Relaxed structures from a DFT study of atomic Cl adsorbed on Co/Si-terminated CoSi(100) precovered with 15.4 Si per nm²

They can include metastable forms and reference structures, such as a clean host or a free molecule. Learned potentials proposed many of the starting structures, and made any amorphous part.

A slab (ClCo48Si66), relaxed in rev-vdW-DF2 with the first 48 atoms held:
115
Lattice="12.4992 0 0 -3.1248 9.3744 0 0 0 25" pbc="T T F"
Co 0 2.219 6
Co 6.25 2.219 6
Co 3.125 5.344 6
Co 9.374 5.344 6
Co 0 8.469 6
Co 6.25 8.469 6
Si 0.983 0 6.055
Si 7.232 0 6.055
Si 4.107 3.125 6.055
Si 10.357 3.125 6.055
Si 0.983 6.25 6.055
Si 7.232 6.25 6.055
Si 4.687 0.58 6.874
Si 10.937 0.58 6.874
Co 2.468 1.562 6.929
Co 8.718 1.562 6.929
Si 1.562 3.704 6.874
Si 7.812 3.704 6.874
Co -0.657 4.687 6.929
Co 5.593 4.687 6.929
Si -1.562 6.829 6.874
Si 4.687 6.829 6.874
Co 2.468 7.812 6.929
Co 8.718 7.812 6.929
Co 4.687 2.468 8.21
Co 10.937 2.468 8.21
Co 1.562 5.593 8.21
Co 7.812 5.593 8.21
Co -1.562 8.718 8.21
Co 4.687 8.718 8.21
Si 0.58 1.562 8.264
Si 6.829 1.562 8.264
Si 3.704 4.687 8.264
Si 9.954 4.687 8.264
Si 0.58 7.812 8.264
Si 6.829 7.812 8.264
Co 5.344 0 9.139
Co 11.594 0 9.139
Si 3.125 0.983 9.084
Si 9.374 0.983 9.084
Co 2.219 3.125 9.139
Co 8.469 3.125 9.139
Si 0 4.107 9.084
Si 6.25 4.107 9.084
Co -0.906 6.25 9.139
Co 5.344 6.25 9.139
Si 3.125 7.232 9.084
Si 9.374 7.232 9.084
Co 0.001 2.217 10.421
Co 6.25 2.216 10.434
Co 3.142 5.339 10.432
Co 9.365 5.325 10.443
Co -0.001 8.464 10.432
Co 6.254 8.454 10.423
Si 0.991 0.001 10.48
Si 4.116 3.136 10.48
Si 10.351 3.124 10.482
Si 7.24 6.244 10.495
Si 0.989 6.258 10.473
Si 4.112 9.373 10.481
Si 4.688 0.593 11.282
Si 10.937 0.576 11.267
Co 2.486 1.581 11.345
Si 1.567 3.706 11.278
Si 7.819 3.699 11.304
Co -0.655 4.69 11.329
Si -1.556 6.835 11.277
Si 4.701 6.813 11.294
Co 2.467 7.815 11.34
Co 8.74 7.817 11.331
Co 8.722 1.543 11.376
Co 5.613 4.698 11.367
Co 1.614 5.546 12.637
Co 4.73 8.632 12.647
Si 6.817 1.516 12.744
Si 0.621 1.562 12.681
Co 10.957 2.417 12.657
Co 4.686 2.486 12.668
Co 7.822 5.584 12.71
Si 6.873 7.808 12.732
Co -1.554 8.713 12.677
Si 9.956 4.621 12.792
Si 3.745 4.671 12.758
Si 0.582 7.786 12.778
Si -0.046 4.065 13.439
Si 9.414 7.136 13.445
Si 3.139 0.902 13.474
Si 9.383 0.866 13.53
Si 6.286 4.005 13.501
Co -0.941 6.205 13.501
Si 3.093 7.182 13.468
Co 2.173 9.36 13.493
Co 8.482 9.368 13.514
Co 8.427 3.04 13.555
Co 2.14 3.122 13.642
Co 5.368 6.213 13.692
Si 11.551 1.847 14.869
Si 2.091 5.275 14.931
Si 4.462 2.733 15.048
Si 4.723 8.338 14.977
Si 7.691 6.154 15.092
Si -1.738 9.061 15.108
Si -0.172 7.262 15.439
Si 6.015 0.987 15.507
Si 9.013 4.185 15.461
Si 4.387 5.064 15.476
Si 8.304 1.825 15.612
Si -1.155 5.095 15.601
Si 2.216 8.127 15.616
Si 0.682 3.426 15.717
Si 8.497 8.426 15.659
Si 2.372 1.802 15.806
Si 5.776 6.726 16.387
Si 10.251 0.838 16.559
Cl 10.632 1.373 18.544

A slab (ClCo48Si66), relaxed in rev-vdW-DF2 with the first 48 atoms held:
115
Lattice="12.4992 0 0 -3.1248 9.3744 0 0 0 25" pbc="T T F"
Co 0 2.219 6
Co 6.25 2.219 6
Co 3.125 5.344 6
Co 9.374 5.344 6
Co 0 8.469 6
Co 6.25 8.469 6
Si 0.983 0 6.055
Si 7.232 0 6.055
Si 4.107 3.125 6.055
Si 10.357 3.125 6.055
Si 0.983 6.25 6.055
Si 7.232 6.25 6.055
Si 4.687 0.58 6.874
Si 10.937 0.58 6.874
Co 2.468 1.562 6.929
Co 8.718 1.562 6.929
Si 1.562 3.704 6.874
Si 7.812 3.704 6.874
Co -0.657 4.687 6.929
Co 5.593 4.687 6.929
Si -1.562 6.829 6.874
Si 4.687 6.829 6.874
Co 2.468 7.812 6.929
Co 8.718 7.812 6.929
Co 4.687 2.468 8.21
Co 10.937 2.468 8.21
Co 1.562 5.593 8.21
Co 7.812 5.593 8.21
Co -1.562 8.718 8.21
Co 4.687 8.718 8.21
Si 0.58 1.562 8.264
Si 6.829 1.562 8.264
Si 3.704 4.687 8.264
Si 9.954 4.687 8.264
Si 0.58 7.812 8.264
Si 6.829 7.812 8.264
Co 5.344 0 9.139
Co 11.594 0 9.139
Si 3.125 0.983 9.084
Si 9.374 0.983 9.084
Co 2.219 3.125 9.139
Co 8.469 3.125 9.139
Si 0 4.107 9.084
Si 6.25 4.107 9.084
Co -0.906 6.25 9.139
Co 5.344 6.25 9.139
Si 3.125 7.232 9.084
Si 9.374 7.232 9.084
Co 0.006 2.213 10.419
Co 6.249 2.227 10.438
Co 3.144 5.33 10.438
Co 9.365 5.334 10.443
Co 0.019 8.465 10.415
Co 6.251 8.453 10.419
Si 0.996 0.008 10.462
Si 4.114 3.131 10.489
Si 10.356 3.133 10.474
Si 7.238 6.245 10.499
Si 0.995 6.256 10.477
Si 4.106 9.373 10.481
Si 4.691 0.587 11.287
Si 10.932 0.579 11.263
Co 8.709 1.561 11.347
Si 1.556 3.7 11.286
Si 7.826 3.72 11.307
Co -0.657 4.691 11.334
Si -1.551 6.827 11.271
Si 4.698 6.812 11.298
Co 2.475 7.809 11.348
Co 8.72 7.823 11.342
Co 2.479 1.585 11.354
Co 5.624 4.699 11.386
Co 10.956 2.42 12.633
Co 1.622 5.548 12.642
Co 4.716 8.646 12.648
Co -1.552 8.706 12.57
Si 0.608 1.503 12.721
Co 4.684 2.457 12.684
Co 7.841 5.613 12.743
Si 6.854 7.793 12.721
Si 6.825 1.528 12.757
Si 3.741 4.64 12.756
Si 9.968 4.656 12.796
Si 0.579 7.806 12.791
Si 3.128 0.855 13.477
Si 9.338 0.908 13.464
Si 6.301 4.007 13.507
Si -0.036 4.072 13.451
Co -0.915 6.232 13.525
Si 3.117 7.184 13.495
Si 9.459 7.192 13.462
Co 2.197 9.352 13.493
Co 11.531 0 13.563
Co 2.105 3.089 13.611
Co 8.447 3.065 13.554
Co 5.362 6.205 13.672
Si 11.58 1.925 14.85
Si 2.215 5.2 14.906
Si 4.896 8.229 15.038
Si 4.615 2.58 15.082
Si 7.837 6.066 15.143
Si 4.506 4.911 15.442
Si -0.079 7.279 15.405
Si 6.197 0.887 15.497
Si 9.226 4.192 15.463
Si -1.005 5.096 15.642
Si 2.296 8.076 15.626
Si 8.858 8.296 15.605
Si 2.466 1.755 15.679
Si 8.372 2.002 15.694
Si 0.783 3.396 15.749
Si 10.069 0.278 15.77
Si -1.468 8.957 16.336
Si 5.867 6.519 16.391
Cl -1.35 8.906 18.431

A slab (ClCo48Si66), relaxed in rev-vdW-DF2 with the first 48 atoms held:
115
Lattice="12.4992 0 0 -3.1248 9.3744 0 0 0 25" pbc="T T F"
Co 0 2.219 6
Co 6.25 2.219 6
Co 3.125 5.344 6
Co 9.374 5.344 6
Co 0 8.469 6
Co 6.25 8.469 6
Si 0.983 0 6.055
Si 7.232 0 6.055
Si 4.107 3.125 6.055
Si 10.357 3.125 6.055
Si 0.983 6.25 6.055
Si 7.232 6.25 6.055
Si 4.687 0.58 6.874
Si 10.937 0.58 6.874
Co 2.468 1.562 6.929
Co 8.718 1.562 6.929
Si 1.562 3.704 6.874
Si 7.812 3.704 6.874
Co -0.657 4.687 6.929
Co 5.593 4.687 6.929
Si -1.562 6.829 6.874
Si 4.687 6.829 6.874
Co 2.468 7.812 6.929
Co 8.718 7.812 6.929
Co 4.687 2.468 8.21
Co 10.937 2.468 8.21
Co 1.562 5.593 8.21
Co 7.812 5.593 8.21
Co -1.562 8.718 8.21
Co 4.687 8.718 8.21
Si 0.58 1.562 8.264
Si 6.829 1.562 8.264
Si 3.704 4.687 8.264
Si 9.954 4.687 8.264
Si 0.58 7.812 8.264
Si 6.829 7.812 8.264
Co 5.344 0 9.139
Co 11.594 0 9.139
Si 3.125 0.983 9.084
Si 9.374 0.983 9.084
Co 2.219 3.125 9.139
Co 8.469 3.125 9.139
Si 0 4.107 9.084
Si 6.25 4.107 9.084
Co -0.906 6.25 9.139
Co 5.344 6.25 9.139
Si 3.125 7.232 9.084
Si 9.374 7.232 9.084
Co 0.004 2.206 10.426
Co 6.254 2.226 10.433
Co 3.134 5.322 10.419
Co 9.364 5.349 10.446
Co -0.006 8.463 10.433
Co 6.266 8.457 10.418
Si 7.238 0.007 10.467
Si 4.119 3.119 10.471
Si 10.357 3.135 10.47
Si 0.987 6.249 10.475
Si 7.239 6.259 10.506
Si -2.143 9.373 10.494
Si 4.698 0.572 11.281
Si 10.942 0.568 11.286
Co 8.719 1.584 11.32
Si 1.557 3.691 11.277
Si 7.822 3.731 11.305
Co -0.661 4.689 11.328
Si -1.557 6.84 11.297
Si 4.69 6.814 11.277
Co 2.462 7.803 11.325
Co 2.474 1.571 11.36
Co 5.633 4.688 11.369
Co 8.72 7.824 11.405
Co 4.704 2.438 12.647
Co 10.962 2.414 12.633
Co 1.626 5.529 12.626
Co 4.707 8.69 12.573
Si 0.599 1.53 12.741
Si 3.731 4.627 12.677
Co -1.567 8.708 12.694
Si 6.844 1.535 12.773
Si 9.968 4.675 12.774
Co 7.815 5.605 12.764
Si 0.606 7.777 12.779
Si 6.826 7.796 12.767
Si 9.308 0.927 13.418
Si -0.019 4.071 13.437
Si 3.159 0.871 13.459
Co 8.455 3.101 13.531
Si 6.283 4.024 13.532
Co -0.894 6.213 13.536
Si 3.155 7.193 13.458
Si 9.421 7.161 13.541
Co 2.226 9.332 13.508
Co 2.162 3.083 13.624
Co 5.292 6.206 13.553
Co 11.514 0.012 13.69
Si 11.394 2.061 14.91
Si 2.318 5.205 14.895
Si 4.479 2.561 15.012
Si -1.592 9.008 15.097
Si 7.983 5.838 15.162
Si 5.066 7.743 15.325
Si 4.643 4.862 15.415
Si 0.069 7.34 15.427
Si 6.11 0.974 15.487
Si 9.447 3.992 15.502
Si 9.954 0.071 15.628
Si 8.354 1.917 15.631
Si 0.791 3.421 15.688
Si -0.888 5.174 15.688
Si 2.519 8.078 15.66
Si 2.396 1.745 15.846
Si 8.814 8.123 15.863
Si 6.141 6.085 16.635
Cl 6.596 6.005 18.675

A slab (ClCo48Si66), relaxed in rev-vdW-DF2 with the first 48 atoms held:
115
Lattice="12.4992 0 0 -3.1248 9.3744 0 0 0 25" pbc="T T F"
Co 0 2.219 6
Co 6.25 2.219 6
Co 3.125 5.344 6
Co 9.374 5.344 6
Co 0 8.469 6
Co 6.25 8.469 6
Si 0.983 0 6.055
Si 7.232 0 6.055
Si 4.107 3.125 6.055
Si 10.357 3.125 6.055
Si 0.983 6.25 6.055
Si 7.232 6.25 6.055
Si 4.687 0.58 6.874
Si 10.937 0.58 6.874
Co 2.468 1.562 6.929
Co 8.718 1.562 6.929
Si 1.562 3.704 6.874
Si 7.812 3.704 6.874
Co -0.657 4.687 6.929
Co 5.593 4.687 6.929
Si -1.562 6.829 6.874
Si 4.687 6.829 6.874
Co 2.468 7.812 6.929
Co 8.718 7.812 6.929
Co 4.687 2.468 8.21
Co 10.937 2.468 8.21
Co 1.562 5.593 8.21
Co 7.812 5.593 8.21
Co -1.562 8.718 8.21
Co 4.687 8.718 8.21
Si 0.58 1.562 8.264
Si 6.829 1.562 8.264
Si 3.704 4.687 8.264
Si 9.954 4.687 8.264
Si 0.58 7.812 8.264
Si 6.829 7.812 8.264
Co 5.344 0 9.139
Co 11.594 0 9.139
Si 3.125 0.983 9.084
Si 9.374 0.983 9.084
Co 2.219 3.125 9.139
Co 8.469 3.125 9.139
Si 0 4.107 9.084
Si 6.25 4.107 9.084
Co -0.906 6.25 9.139
Co 5.344 6.25 9.139
Si 3.125 7.232 9.084
Si 9.374 7.232 9.084
Co -0.002 2.208 10.424
Co 6.251 2.214 10.431
Co 3.138 5.345 10.432
Co 9.366 5.332 10.438
Co 0 8.455 10.43
Co 6.254 8.46 10.43
Si 4.116 3.137 10.473
Si 10.358 3.125 10.483
Si 0.988 6.258 10.479
Si 7.238 6.252 10.495
Si -2.137 9.37 10.475
Si 4.109 9.367 10.488
Si 4.691 0.583 11.271
Si 10.941 0.576 11.288
Co 2.484 1.574 11.315
Si 1.56 3.712 11.267
Si 7.817 3.706 11.293
Co -0.651 4.694 11.339
Si -1.564 6.834 11.283
Si 4.701 6.823 11.298
Co 8.719 1.549 11.359
Co 5.614 4.705 11.354
Co 2.479 7.804 11.353
Co 8.723 7.823 11.361
Co 4.696 2.478 12.644
Si 0.623 1.551 12.695
Co 10.972 2.414 12.669
Si 3.757 4.688 12.731
Co 1.611 5.555 12.659
Co 7.823 5.587 12.7
Si 6.863 7.808 12.734
Co 4.727 8.637 12.68
Co -1.566 8.719 12.66
Si 6.819 1.518 12.759
Si 9.956 4.63 12.765
Si 0.581 7.774 12.777
Si 3.149 0.895 13.426
Si 9.349 0.911 13.49
Co 2.193 3.118 13.51
Co 8.427 3.056 13.54
Si 6.277 3.993 13.478
Si -0.017 4.076 13.467
Co -0.952 6.211 13.516
Si 9.401 7.147 13.486
Si 3.087 7.168 13.519
Co 2.162 9.354 13.473
Co 11.579 0.011 13.672
Co 5.367 6.207 13.722
Si 11.68 2.038 14.906
Si 2.051 5.041 14.941
Si 4.362 2.698 15.036
Si 4.796 8.298 15.035
Si -1.767 9.178 15.032
Si 7.62 6.074 15.061
Si -0.207 7.375 15.405
Si 5.987 0.978 15.471
Si 9.009 4.205 15.473
Si 4.366 5.017 15.474
Si 2.077 2.03 15.611
Si 8.249 1.955 15.646
Si -1.223 5.194 15.591
Si 2.234 8.111 15.625
Si 10.147 0.412 15.793
Si 8.707 8.125 15.868
Si 0.496 3.693 16.332
Si 5.759 6.615 16.449
Cl 0.27 3.58 18.416

A slab (Co48Si66), relaxed in rev-vdW-DF2 with the first 48 atoms held:
114
Lattice="12.4992 0 0 -3.1248 9.3744 0 0 0 25" pbc="T T F"
Co 0 2.219 6
Co 6.25 2.219 6
Co 3.125 5.344 6
Co 9.374 5.344 6
Co 0 8.469 6
Co 6.25 8.469 6
Si 0.983 0 6.055
Si 7.232 0 6.055
Si 4.107 3.125 6.055
Si 10.357 3.125 6.055
Si 0.983 6.25 6.055
Si 7.232 6.25 6.055
Si 4.687 0.58 6.874
Si 10.937 0.58 6.874
Co 2.468 1.562 6.929
Co 8.718 1.562 6.929
Si 1.562 3.704 6.874
Si 7.812 3.704 6.874
Co -0.657 4.687 6.929
Co 5.593 4.687 6.929
Si -1.562 6.829 6.874
Si 4.687 6.829 6.874
Co 2.468 7.812 6.929
Co 8.718 7.812 6.929
Co 4.687 2.468 8.21
Co 10.937 2.468 8.21
Co 1.562 5.593 8.21
Co 7.812 5.593 8.21
Co -1.562 8.718 8.21
Co 4.687 8.718 8.21
Si 0.58 1.562 8.264
Si 6.829 1.562 8.264
Si 3.704 4.687 8.264
Si 9.954 4.687 8.264
Si 0.58 7.812 8.264
Si 6.829 7.812 8.264
Co 5.344 0 9.139
Co 11.594 0 9.139
Si 3.125 0.983 9.084
Si 9.374 0.983 9.084
Co 2.219 3.125 9.139
Co 8.469 3.125 9.139
Si 0 4.107 9.084
Si 6.25 4.107 9.084
Co -0.906 6.25 9.139
Co 5.344 6.25 9.139
Si 3.125 7.232 9.084
Si 9.374 7.232 9.084
Co 0 2.221 10.419
Co 6.248 2.217 10.432
Co 3.142 5.339 10.433
Co 9.369 5.327 10.438
Co -0.001 8.465 10.432
Co 6.25 8.453 10.424
Si 0.989 0.001 10.484
Si 4.113 3.136 10.483
Si 10.35 3.126 10.484
Si 7.241 6.245 10.493
Si 0.989 6.258 10.476
Si 4.109 9.366 10.485
Si 4.686 0.592 11.283
Si 10.937 0.579 11.259
Si 1.571 3.704 11.281
Si 7.818 3.702 11.3
Co -0.654 4.69 11.33
Si -1.557 6.832 11.284
Si 4.7 6.812 11.302
Co 2.47 7.81 11.343
Co 8.745 7.81 11.327
Co 8.714 1.544 11.356
Co 2.478 1.577 11.352
Co 5.613 4.698 11.368
Co 1.616 5.54 12.643
Si 6.817 1.521 12.742
Si 0.614 1.563 12.699
Co 10.949 2.425 12.655
Co 4.681 2.489 12.666
Co 7.829 5.587 12.697
Si 6.877 7.808 12.734
Co 4.729 8.63 12.661
Co -1.554 8.705 12.681
Si 9.957 4.636 12.796
Si 3.748 4.672 12.768
Si 0.585 7.79 12.778
Si -0.047 4.051 13.432
Co 11.599 0.005 13.461
Si 3.138 0.894 13.483
Si 9.384 0.865 13.492
Co 8.43 3.044 13.53
Si 6.297 4.007 13.5
Co -0.927 6.203 13.509
Si 3.095 7.187 13.49
Si 9.409 7.161 13.478
Co 2.173 9.369 13.486
Co 2.14 3.109 13.648
Co 5.383 6.204 13.687
Si 11.443 1.737 14.942
Si 2.055 5.269 14.947
Si 4.767 8.314 15.005
Si 4.465 2.749 15.056
Si 7.743 6.136 15.088
Si -1.627 8.939 15.134
Si 6.083 1.045 15.453
Si 9.037 4.142 15.451
Si 4.37 5.079 15.471
Si -0.04 7.162 15.474
Si 8.444 1.758 15.606
Si -1.133 5.048 15.595
Si 2.294 8.18 15.631
Si 8.528 8.488 15.624
Si 0.661 3.324 15.67
Si 2.405 1.757 15.818
Si 5.828 6.691 16.371
Si 10.322 0.883 16.905
